Relaxed point defects in TiTaW2C4 (P-3m1)

Each is one defect in a periodic cell, named by the atoms that it adds and removes. Nearby atoms may have rearranged, and its site needn't be the most stable one. Unless it was free, the lattice is the bulk crystal's, which may come from another functional.

One C vacancy (C47Ta12Ti12W24), relaxed in r2SCAN:
95
Lattice="0 0 10.3996 9.1205 5.2657 0 -9.1205 5.2657 0" pbc="T T T"
Ti 0 0.009 0.039
Ti -1.513 2.629 0.039
Ti 1.513 2.629 0.039
Ti -6.088 5.27 0.014
Ti 0 5.257 0.014
Ti 6.088 5.27 0.014
C -3.052 1.764 1.267
C 3.052 1.764 1.267
C -4.559 4.387 1.262
C -1.533 4.394 1.267
C 1.533 4.394 1.267
C 4.559 4.387 1.262
C -3.04 7.021 1.262
C 0 7.022 1.262
C 3.04 7.021 1.262
C -1.518 9.64 1.267
C 1.518 9.64 1.267
C 0 1.755 1.413
W -3.047 3.515 2.566
W 3.047 3.515 2.566
W 0 3.562 2.608
W -7.556 6.118 2.608
W -4.544 6.136 2.565
W 4.544 6.136 2.565
W 7.556 6.118 2.608
W -1.522 6.161 2.565
W 1.522 6.161 2.565
W -3.054 8.766 2.565
W 0 8.768 2.566
W 3.054 8.766 2.565
C -4.556 4.386 3.89
C -1.532 4.415 3.867
C 1.532 4.415 3.867
C 4.556 4.386 3.89
C -6.051 7.018 3.867
C -3.04 7.021 3.892
C 0 7.026 3.89
C 3.04 7.021 3.892
C 6.051 7.018 3.867
C -1.537 9.63 3.867
C 1.537 9.63 3.867
Ta 0 0.105 5.091
Ta -1.429 2.58 5.091
Ta 1.429 2.58 5.091
Ta -4.529 2.627 5.207
Ta 4.529 2.627 5.207
Ta -3.019 5.241 5.207
Ta 0 5.225 5.19
Ta 3.019 5.241 5.207
Ta -6.116 5.286 5.19
Ta 6.116 5.286 5.19
Ta -1.51 7.929 5.207
Ta 1.51 7.929 5.207
C -1.513 0.882 6.517
C 1.513 0.882 6.517
C -6.075 3.516 6.515
C -3.003 3.489 6.498
C 0 3.503 6.517
C 3.003 3.489 6.498
C 6.075 3.516 6.515
C -4.562 6.136 6.515
C -1.513 6.146 6.515
C 1.513 6.146 6.515
C 4.562 6.136 6.515
C 0 8.819 6.498
W 0 1.755 7.832
W -7.597 4.388 7.832
W -4.557 4.386 7.836
W -1.518 4.391 7.832
W 1.518 4.391 7.832
W 4.557 4.386 7.836
W 7.597 4.388 7.832
W -6.079 7.018 7.832
W -3.04 7.021 7.829
W 0 7.024 7.836
W 3.04 7.021 7.829
W 6.079 7.018 7.832
C -1.519 0.878 9.142
C 1.519 0.878 9.142
C -6.083 3.512 9.131
C -3.037 3.509 9.13
C 0 3.509 9.142
C 3.037 3.509 9.13
C 6.083 3.512 9.131
C -4.563 6.144 9.131
C -1.52 6.14 9.131
C 1.52 6.14 9.131
C 4.563 6.144 9.131
C 0 8.78 9.13
Ti -4.556 2.63 10.393
Ti 4.556 2.63 10.393
Ti -3.035 5.264 10.393
Ti 3.035 5.264 10.393
Ti -1.521 7.904 10.393
Ti 1.521 7.904 10.393
